Relaxed structures: Cu2InO4

In Cu2InO4, every Cu atom was replaced by Ag or Au. Each began in the structure of Cu2InO4, and the atoms and the lattice relaxed within its symmetry.

Cu2InO4 (I41/a), spin-polarized, relaxed in PBEsol (VASP) (doubtful):
{"group": "I4_1/a", "origin": 2, "cell": {"a": 5.503, "c": 9.511}, "sites": [["Cu", "8d", 0, 0, 0.5], ["In", "4a", 0, 0.25, 0.125], ["O", "16f", 0.1539, 0.0489, 0.3247]]}

Ag2InO4 (I41/a), relaxed in PBEsol (VASP):
{"group": "I4_1/a", "origin": 2, "cell": {"a": 5.771, "c": 9.979}, "sites": [["Ag", "8d", 0, 0, 0.5], ["In", "4a", 0, 0.25, 0.125], ["O", "16f", 0.166, 0.0725, 0.3214]]}

Au2InO4 (I41/a), relaxed in PBEsol (VASP):
{"group": "I4_1/a", "origin": 2, "cell": {"a": 5.842, "c": 10.06}, "sites": [["Au", "8d", 0, 0, 0.5], ["In", "4a", 0, 0.25, 0.125], ["O", "16f", 0.1709, 0.0708, 0.323]]}

Au2InO4 (I41/a), held on the lattice of Cu2InO4, relaxed in r2SCAN (VASP):
{"group": "I4_1/a", "origin": 2, "cell": {"a": 5.507, "c": 9.549}, "sites": [["Au", "8d", 0, 0, 0.5], ["In", "4a", 0, 0.25, 0.125], ["O", "16f", 0.1608, 0.0842, 0.317]]}

Au2InO4 (I41/a), held on the lattice of Cu2InO4, relaxed in PBEsol (VASP):
{"group": "I4_1/a", "origin": 2, "cell": {"a": 5.503, "c": 9.511}, "sites": [["Au", "8d", 0, 0, 0.5], ["In", "4a", 0, 0.25, 0.125], ["O", "16f", 0.1604, 0.0838, 0.3168]]}
